Relaxed crystal structures

Li6Pb2O7 (P-1), relaxed in r2SCAN:
{"group": "P-1", "cell": {"a": 5.569, "b": 5.499, "c": 6.112, "alpha": 67.2, "beta": 85.45, "gamma": 81.47}, "sites": [["Li", "2i", 0.123, 0.3756, 0.6782], ["Li", "2i", 0.138, 0.2499, 0.1641], ["Li", "2i", 0.4829, 0.7627, 0.5786], ["Pb", "2i", 0.3492, 0.7466, 0.0694], ["O", "1a", 0, 0, 0], ["O", "2i", 0.2078, 0.4482, 0.3572], ["O", "2i", 0.2874, 0.5254, 0.8519], ["O", "2i", 0.4616, -0.0084, 0.2438]]}

Li3In5O9 (Cm), relaxed in r2SCAN:
{"group": "Cm", "cell": {"a": 5.517, "b": 9.375, "c": 7.704, "beta": 87.68}, "sites": [["In", "4b", 0, 0.3327, 0.005], ["In", "2a", 0.7069, 0, 0.3206], ["Li", "4b", 0.71, 0.3379, 0.3323], ["Li", "2a", 0.3851, 0, 0.6508], ["In", "4b", 0.3692, 0.3347, 0.6584], ["O", "2a", 0.3784, 0, 0.177], ["O", "4b", 0.3084, 0.3179, 0.1655], ["O", "2a", 1.0176, 0, 0.4931], ["O", "4b", 0.0468, 0.3341, 0.5046], ["O", "2a", 0.6589, 0, 0.8205], ["O", "4b", 0.6887, 0.3175, 0.8255]]}

Li17In21O40 (Cm), relaxed in r2SCAN:
{"group": "Cm", "cell": {"a": 10.322, "b": 21.786, "c": 8.633, "beta": 114.72}, "sites": [["In", "2a", 0.012, 0, 0.006], ["In", "4b", 0.006, 0.1028, 0.2603], ["In", "4b", 0.0065, 0.1028, 0.7459], ["In", "4b", -0.0012, 0.3, 0.2497], ["In", "4b", -0.0008, 0.3002, 0.7492], ["In", "2a", -0.0099, 0.5, 0.2451], ["In", "2a", -0.0022, 0.5, 0.7489], ["In", "4b", 0.2548, 0.1014, 0.1275], ["In", "4b", 0.2574, 0.098, 0.6285], ["In", "4b", 0.2508, 0.3012, 0.126], ["In", "4b", 0.2521, 0.3011, 0.6253], ["In", "2a", 0.2499, 0.5, 0.1304], ["In", "2a", 0.2503, 0.5, 0.6196], ["Li", "2a", 0.0492, 0, 0.5245], ["Li", "4b", 0.0054, 0.2037, 0.0028], ["Li", "4b", 0.0213, 0.2034, 0.5105], ["Li", "4b", -0.0162, 0.4016, -0.0085], ["Li", "4b", -0.0147, 0.4016, 0.4929], ["Li", "4b", 0.2517, 0.2014, 0.3765], ["Li", "4b", 0.2524, 0.2014, 0.8754], ["Li", "4b", 0.2379, 0.4007, 0.3689], ["Li", "4b", 0.2404, 0.3989, 0.8701], ["O", "2a", 0.2689, 0, 0.6343], ["O", "2a", 0.2511, 0, 0.1255], ["O", "4b", 0.2672, 0.2017, 0.134], ["O", "4b", 0.2662, 0.2008, 0.6326], ["O", "4b", 0.2756, 0.4003, 0.1395], ["O", "4b", 0.276, 0.4003, 0.6362], ["O", "4b", 0.2356, 0.1104, 0.3665], ["O", "4b", 0.236, 0.1104, 0.8691], ["O", "4b", 0.2294, 0.3019, 0.3646], ["O", "4b", 0.2324, 0.3016, 0.8661], ["O", "2a", 0.2235, 0.5, 0.3617], ["O", "2a", 0.2504, 0.5, 0.8751], ["O", "2a", 0.9831, 0, 0.2363], ["O", "2a", 0.9834, 0, 0.7468], ["O", "4b", 0.9837, 0.2008, 0.2419], ["O", "4b", 0.9844, 0.201, 0.742], ["O", "4b", 0.9838, 0.4009, 0.2421], ["O", "4b", 0.9893, 0.4004, 0.7444], ["O", "4b", 0.0193, 0.0987, 0.0096], ["O", "4b", 0.0271, 0.0965, 0.5135], ["O", "4b", 0.0173, 0.2999, 0.0084], ["O", "4b", 0.019, 0.2998, 0.5096], ["O", "2a", 0.0235, 0.5, 0.01], ["O", "2a", 0.0239, 0.5, 0.5136]]}

Li17In21O40 (P1), relaxed in r2SCAN:
{"group": "P1", "cell": {"a": 8.311, "b": 9.703, "c": 11.199, "alpha": 80, "beta": 86.04, "gamma": 83.28}, "sites": [["In", "1a", 0, 0, 0], ["In", "1a", 0.3027, 0.9015, 0.3471], ["In", "1a", 0.1036, 0.3006, 0.4507], ["In", "1a", 0.9054, 0.6993, 0.5509], ["In", "1a", 0.7071, 0.101, 0.6568], ["In", "1a", 0.5065, 0.4972, 0.752], ["In", "1a", 0.3101, 0.8983, 0.8441], ["In", "1a", 0.1087, 0.3054, 0.9505], ["In", "1a", 0.8974, 0.6901, 0.0503], ["In", "1a", 0.6891, 0.1016, 0.1544], ["In", "1a", 0.5027, 0.4997, 0.2518], ["In", "1a", 0.0535, 0.1526, 0.2273], ["In", "1a", 0.8546, 0.5483, 0.3262], ["In", "1a", 0.6545, 0.9504, 0.4309], ["In", "1a", 0.4541, 0.3476, 0.526], ["In", "1a", 0.2546, 0.7502, 0.6227], ["In", "1a", 0.0533, 0.1549, 0.7235], ["In", "1a", 0.8509, 0.5435, 0.8233], ["In", "1a", 0.6433, 0.9495, 0.9312], ["In", "1a", 0.4538, 0.3463, 0.0258], ["In", "1a", 0.2577, 0.7479, 0.1253], ["Li", "1a", 0.7826, 0.402, 0.0805], ["Li", "1a", 0.607, 0.7936, 0.2188], ["Li", "1a", 0.3912, 0.2039, 0.2924], ["Li", "1a", 0.2086, 0.5974, 0.4054], ["Li", "1a", 0.0086, -0.0017, 0.5065], ["Li", "1a", 0.7986, 0.3998, 0.5983], ["Li", "1a", 0.6138, 0.7955, 0.7063], ["Li", "1a", 0.4361, 0.1991, 0.8199], ["Li", "1a", 0.1982, 0.601, 0.8865], ["Li", "1a", 0.1591, 0.4529, 0.1766], ["Li", "1a", 0.9534, 0.848, 0.2835], ["Li", "1a", 0.7546, 0.248, 0.3769], ["Li", "1a", 0.5563, 0.6481, 0.4816], ["Li", "1a", 0.3538, 0.0523, 0.5742], ["Li", "1a", 0.1575, 0.4492, 0.6734], ["Li", "1a", 0.9431, 0.8454, 0.7707], ["Li", "1a", 0.5465, 0.6481, 0.9728], ["O", "1a", 0.5637, 0.1447, 0.9895], ["O", "1a", 0.1361, 0.9407, 0.183], ["O", "1a", 0.9593, 0.3429, 0.2952], ["O", "1a", 0.7651, 0.7471, 0.3878], ["O", "1a", 0.5681, 0.1445, 0.493], ["O", "1a", 0.3629, 0.545, 0.5877], ["O", "1a", 0.1702, 0.9502, 0.6838], ["O", "1a", 0.9883, 0.3543, 0.7813], ["O", "1a", 0.7647, 0.7474, 0.8861], ["O", "1a", 0.362, 0.544, 0.0915], ["O", "1a", 0.8617, 0.033, 0.8231], ["O", "1a", 0.6355, 0.4696, 0.9196], ["O", "1a", 0.4444, 0.8342, 0.0034], ["O", "1a", 0.2312, 0.272, 0.1183], ["O", "1a", 0.042, 0.6495, 0.2087], ["O", "1a", 0.8385, 0.0564, 0.3122], ["O", "1a", 0.6422, 0.455, 0.4147], ["O", "1a", 0.4429, 0.8518, 0.5124], ["O", "1a", 0.2432, 0.2507, 0.6083], ["O", "1a", 0.0434, 0.6564, 0.7145], ["O", "1a", 0.5164, 0.9912, 0.2702], ["O", "1a", 0.3142, 0.3962, 0.3627], ["O", "1a", 0.1126, 0.7986, 0.46], ["O", "1a", 0.9128, 0.1953, 0.5649], ["O", "1a", 0.7135, 0.5957, 0.6605], ["O", "1a", 0.5173, 1.0009, 0.765], ["O", "1a", 0.3198, 0.3929, 0.8627], ["O", "1a", 0.1096, 0.7989, 0.9616], ["O", "1a", 0.9168, 0.1921, 0.0641], ["O", "1a", 0.7105, 0.5985, 0.1665], ["O", "1a", 0.1861, 0.1002, 0.8891], ["O", "1a", 0.9884, 0.5026, 0.9849], ["O", "1a", 0.7945, 0.9024, 0.0902], ["O", "1a", 0.5923, 0.3051, 0.1881], ["O", "1a", 0.3912, 0.7057, 0.2888], ["O", "1a", 0.1941, 0.1019, 0.3864], ["O", "1a", 0.9951, 0.5047, 0.4885], ["O", "1a", 0.7959, 0.9019, 0.5941], ["O", "1a", 0.5937, 0.3047, 0.6858], ["O", "1a", 0.3901, 0.701, 0.7856]]}

LiInO2 (C2/m), relaxed in r2SCAN:
{"group": "C2/m", "cell": {"a": 18.057, "b": 4.326, "c": 9.209, "beta": 104.81}, "sites": [["In", "4i", 0.0624, 0, 0.6594], ["In", "4i", 0.063, 0.5, 0.9093], ["In", "4i", 0.1899, 0.5, 0.2063], ["In", "4i", 0.1825, 0, 0.466], ["Li", "4i", 0.0623, 0, 0.1454], ["Li", "4i", 0.058, 0.5, 0.3897], ["Li", "4i", 0.1884, 0.5, 0.7504], ["Li", "4i", 0.1951, 0, 0.9731], ["O", "4i", 0.1874, 0.5, 0.9747], ["O", "4i", 0.1862, 0, 0.7054], ["O", "4i", 0.188, 0, 0.2318], ["O", "4i", 0.1903, 0.5, 0.4485], ["O", "4i", 0.061, 0.5, 0.6732], ["O", "4i", 0.0592, 0, 0.8943], ["O", "4i", 0.0637, 0.5, 0.1457], ["O", "4i", 0.0617, 0, 0.4222]]}

LiInO2 (Pmm2), relaxed in r2SCAN:
{"group": "Pmm2", "cell": {"a": 8.766, "b": 4.345, "c": 9.123}, "sites": [["In", "1a", 0, 0, 0.9716], ["In", "1b", 0, 0.5, 0.2464], ["In", "2e", 0.261, 0, 0.2464], ["In", "2f", 0.2463, 0.5, 0.5137], ["In", "1c", 0.5, 0, -0.01], ["In", "1d", 0.5, 0.5, 0.7458], ["Li", "1a", 0, 0, 0.5368], ["Li", "1b", 0, 0.5, 0.7442], ["Li", "2f", 0.2468, 0.5, 0.9637], ["Li", "2e", 0.2314, 0, 0.7459], ["Li", "1d", 0.5, 0.5, 0.2651], ["Li", "1c", 0.5, 0, 0.5154], ["O", "1a", 0, 0, 0.747], ["O", "2f", 0.2526, 0.5, 0.7428], ["O", "1b", 0, 0.5, 0.0106], ["O", "1a", 0, 0, 0.226], ["O", "1b", 0, 0.5, 0.4838], ["O", "2e", 0.2491, 0, 0.0118], ["O", "2f", 0.2478, 0.5, 0.2682], ["O", "2e", 0.25, 0, 0.482], ["O", "1d", 0.5, 0.5, 0.9839], ["O", "1c", 0.5, 0, 0.2301], ["O", "1d", 0.5, 0.5, 0.5041], ["O", "1c", 0.5, 0, 0.7538]]}

LiInO2 (P2), relaxed in r2SCAN:
{"group": "P2", "cell": {"a": 9.75, "b": 9.148, "c": 9.736, "beta": 90.2}, "sites": [["In", "1a", 0, 0.98, 0], ["In", "2e", 0.4011, -0.0011, 0.8005], ["In", "2e", 0.1986, 0.9891, 0.3979], ["In", "2e", 0.2976, 0.52, 0.1012], ["In", "2e", 0.9015, 0.5206, 0.2994], ["In", "1d", 0.5, 0.5095, 0.5], ["In", "2e", 0.1007, 0.2548, 0.199], ["In", "1c", 0.5, 0.7536, 0], ["In", "2e", 0.2999, 0.7548, 0.6003], ["In", "2e", 0.2101, 0.2549, 0.8948], ["In", "1b", 0, 0.2542, 0.5], ["In", "2e", 0.4056, 0.254, 0.3024], ["Li", "1a", 0, 0.544, 0], ["Li", "2e", 0.401, 0.5207, 0.7986], ["Li", "2e", 0.1987, 0.5368, 0.397], ["Li", "2e", 0.297, 0.9725, 0.1], ["Li", "2e", 0.9022, 0.9719, 0.2969], ["Li", "1d", 0.5, -0.0098, 0.5], ["Li", "2e", 0.0959, 0.7521, 0.1967], ["Li", "1c", 0.5, 0.2678, 0], ["Li", "2e", 0.3032, 0.2523, 0.5964], ["Li", "2e", 0.1841, 0.7517, 0.9083], ["Li", "1b", 0, 0.7562, 0.5], ["Li", "2e", 0.3892, 0.7564, 0.2961], ["O", "1a", 0, 0.7553, 0], ["O", "1a", 0, 0.2343, 0], ["O", "2e", 0.4024, 0.237, 0.7997], ["O", "2e", 0.4043, 0.7633, 0.7974], ["O", "2e", 0.1999, 0.2339, 0.3995], ["O", "2e", 0.2011, 0.759, 0.3999], ["O", "2e", 0.2992, 0.2756, 0.1007], ["O", "2e", 0.3011, 0.7497, 0.0983], ["O", "2e", 0.9014, 0.2752, 0.2992], ["O", "2e", 0.8987, 0.7507, 0.2997], ["O", "1d", 0.5, 0.2716, 0.5], ["O", "1d", 0.5, 0.7448, 0.5], ["O", "2e", 0.0989, 0.0178, 0.1988], ["O", "2e", 0.0998, 0.4926, 0.2008], ["O", "1c", 0.5, 0.9906, 0], ["O", "1c", 0.5, 0.5136, 0], ["O", "2e", 0.3019, 0.9937, 0.5989], ["O", "2e", 0.3005, 0.5161, 0.6023], ["O", "2e", 0.1997, 0.0201, 0.9], ["O", "2e", 0.1999, 0.49, 0.9001], ["O", "1b", 0, 0.0184, 0.5], ["O", "1b", 0, 0.4899, 0.5], ["O", "2e", 0.3984, 0.0181, 0.2995], ["O", "2e", 0.3987, 0.4901, 0.3]]}
